Relaxed structures from a DFT study of Ta on Si's site in Si3N4 (P63/m)

They can include metastable forms, forms that only their symmetry keeps from distorting, and reference structures, such as a clean host or a free molecule. Many lattices were held, and may come from another functional. Learned potentials proposed many of the starting structures, and made any amorphous part.

A supercell with the defect (96 N, 71 Si and 1 Ta atoms, net moment 1 μB), relaxed in HSE06:
168
Lattice="0 -13.173 0 11.4082 -6.5865 0 -3.8027 6.5865 11.6245" pbc="T T T"
Ta 10.955 -17.039 0.727
N 8.73 -15.452 0.725
Si 5.405 -14.685 0.724
Si 10.005 -14.23 0.722
N 5.206 -12.963 0.718
N 1.385 -11.272 0.727
N 8.986 -11.173 0.719
Si 7.39 -10.492 0.714
N 4.818 -8.768 0.727
N 7.604 -8.777 0.723
N 0.02 -8.56 0.724
Si 9.2 -8.108 0.726
Si 1.638 -8.027 0.73
Si 6.218 -7.746 0.728
N 9.036 -6.374 0.728
N 1.478 -6.31 0.733
N 5.15 -4.627 0.733
Si 3.583 -3.892 0.739
N 1.018 -2.153 0.727
N 3.813 -2.182 0.731
Si 2.43 -1.14 0.728
Si 7.829 -15.875 2.186
N 6.261 -15.128 2.165
N 2.407 -13.383 2.194
N 9.939 -13.341 2.195
Si 5.177 -12.016 2.169
Si 2.208 -11.66 2.189
Si 9.814 -11.614 2.179
N 3.798 -10.974 2.187
N 6.586 -11.005 2.159
Si 4.011 -9.262 2.182
N 10.031 -8.55 2.186
N 2.433 -8.538 2.181
N 6.188 -6.797 2.179
Si 8.926 -5.462 2.225
Si 1.392 -5.397 2.191
Si 5.983 -5.075 2.182
N 0.002 -4.371 2.179
N 2.781 -4.37 2.198
N 7.567 -4.403 2.181
Si 0.215 -2.655 2.183
N 10.281 -17.624 2.449
N 8.623 -15.351 3.635
Si 5.411 -14.689 3.623
Si 10.018 -14.322 3.631
N 5.213 -12.968 3.617
N 8.985 -11.176 3.631
Si 7.388 -10.505 3.608
N -0.004 -8.78 3.646
N 4.82 -8.763 3.633
N 7.592 -8.796 3.623
Si 1.591 -8.099 3.633
Si 9.183 -8.128 3.646
Si 6.223 -7.744 3.634
N 1.407 -6.372 3.628
N 5.168 -4.621 3.638
Si 3.594 -3.897 3.647
N 1.024 -2.166 3.639
N 3.819 -2.188 3.641
Si 2.433 -1.152 3.643
N 1.382 -11.2 3.66
N 8.947 -6.421 3.675
Si -0.204 -10.501 3.758
N 6.587 -11.012 5.048
Si 5.181 -12.025 5.071
Si 2.22 -11.654 5.105
N 3.808 -10.978 5.092
Si 4.014 -9.262 5.084
N 2.428 -8.554 5.084
N -1.409 -6.789 5.082
N 6.188 -6.794 5.085
Si 1.383 -5.43 5.086
Si 8.98 -5.445 5.111
Si -1.584 -5.061 5.074
Si 6.014 -5.069 5.084
N 0.006 -4.389 5.079
N 2.782 -4.407 5.09
N 7.607 -4.394 5.089
Si 0.214 -2.672 5.089
Si 7.82 -2.679 5.088
N -1.374 -1.976 5.094
N 6.236 -1.973 5.078
N 2.4 -0.206 5.097
N -1.019 2.156 5.179
N 8.627 -15.346 6.538
N 5.202 -12.979 6.516
N 8.991 -11.199 6.521
Si 7.401 -10.505 6.48
N 4.822 -8.763 6.535
N 7.604 -8.787 6.522
Si 1.594 -8.109 6.54
Si 9.196 -8.112 6.547
Si -1.376 -7.742 6.534
Si 6.224 -7.743 6.534
N 1.409 -6.384 6.534
N 5.179 -4.615 6.534
Si 3.592 -3.914 6.54
N 1.018 -2.173 6.543
N 3.802 -2.2 6.543
Si 5.394 -1.528 6.529
Si 2.423 -1.155 6.547
N 1.386 -11.199 6.562
Si -0.203 -10.503 6.596
N 0.004 -8.786 6.55
N 9.005 -6.39 6.566
N 6.588 -11.019 7.898
Si 5.18 -12.034 7.969
N 3.808 -10.981 7.997
Si 4.018 -9.267 7.986
N 2.436 -8.555 7.991
N -1.4 -6.792 7.983
N 6.191 -6.789 7.986
Si 1.38 -5.435 7.985
Si -1.583 -5.067 7.975
Si 6.015 -5.06 7.984
N 0.005 -4.39 7.981
N 2.784 -4.421 7.986
N 7.608 -4.389 7.993
Si 0.21 -2.674 7.994
Si 7.82 -2.672 7.99
N -1.376 -1.97 8.001
N 6.23 -1.978 7.982
N 2.387 -0.208 7.999
Si -2.423 1.154 8.009
Si 2.218 1.517 8.008
N -1.022 2.177 8.03
Si 7.401 -10.501 9.319
N 0.019 -8.774 9.447
N 4.821 -8.765 9.439
N 7.601 -8.78 9.428
Si 1.61 -8.101 9.447
Si -1.368 -7.739 9.437
Si 6.215 -7.734 9.438
N 1.414 -6.379 9.441
N -2.421 -4.614 9.421
N 5.179 -4.591 9.429
Si 3.582 -3.918 9.437
N 1.017 -2.177 9.446
N 3.789 -2.21 9.445
Si 5.38 -1.543 9.43
Si 2.42 -1.158 9.447
N 5.146 0.164 9.406
N -2.779 4.422 9.439
Si -2.213 -1.513 9.452
N -2.4 0.213 9.466
N 1.369 1.967 9.454
Si -0.205 2.689 9.463
N 6.479 -11.037 10.629
N 3.766 -10.99 10.904
Si 4.027 -9.288 10.888
N 2.459 -8.54 10.906
N -1.395 -6.796 10.886
N 6.135 -6.754 10.874
Si 1.374 -5.429 10.891
Si -1.595 -5.074 10.891
Si 6.009 -5.027 10.882
N -0.005 -4.388 10.887
N 2.783 -4.417 10.891
N 7.606 -4.371 10.895
Si 0.208 -2.675 10.897
Si 7.82 -2.654 10.895
N -1.369 -1.951 10.903
N 6.227 -1.965 10.89
N 2.385 -0.211 10.903
Si 5.125 1.124 10.855
Si -2.413 1.189 10.901
Si 2.182 1.511 10.908
N -1.023 2.216 10.905
